Relaxed structures: MoS2 on WTe2

In the stack, the two sheets are strained by up to about 3% to share a cell.

The stack (Mo9S18Te14W7), relaxed in r2SCAN+rVV10:
48
Lattice="9.447 0 0 4.7235 8.1813 0 0 0 24.3429" pbc="T T F"
Te 4.049 0.779 7.009
Te 10.122 1.948 7.009
Te 6.748 3.117 7.009
Te 3.374 4.285 7.009
Te 9.447 5.454 7.009
Te 6.073 6.623 7.009
Te 12.146 7.792 7.009
W 0 -0.001 8.799
W 6.073 1.169 8.799
W 2.7 2.337 8.799
W 8.773 3.507 8.799
W 5.398 4.675 8.798
W 11.471 5.844 8.799
W 8.097 7.012 8.8
Te 4.049 0.778 10.591
Te 10.125 1.948 10.585
Te 6.747 3.12 10.59
Te 3.375 4.285 10.592
Te 9.449 5.455 10.592
Te 6.071 6.619 10.589
Te 12.142 7.794 10.588
S 3.458 1.99 14.221
S 6.607 1.985 14.223
S 9.755 1.989 14.23
S 5.035 4.715 14.219
S 8.181 4.714 14.22
S 11.329 4.716 14.22
S 6.611 7.446 14.224
S 9.757 7.441 14.219
S 12.909 7.44 14.225
Mo 0.311 0.17 15.79
Mo 3.46 0.171 15.787
Mo 6.608 0.169 15.787
Mo 1.884 2.898 15.788
Mo 5.033 2.897 15.786
Mo 8.181 2.897 15.788
Mo 3.459 5.624 15.787
Mo 6.608 5.625 15.786
Mo 9.757 5.624 15.786
S 5.034 4.715 17.35
S 3.459 1.989 17.351
S 6.608 1.989 17.351
S 9.756 1.988 17.353
S 8.183 4.715 17.35
S 11.332 4.715 17.352
S 6.608 7.442 17.352
S 9.757 7.443 17.351
S 12.906 7.442 17.352
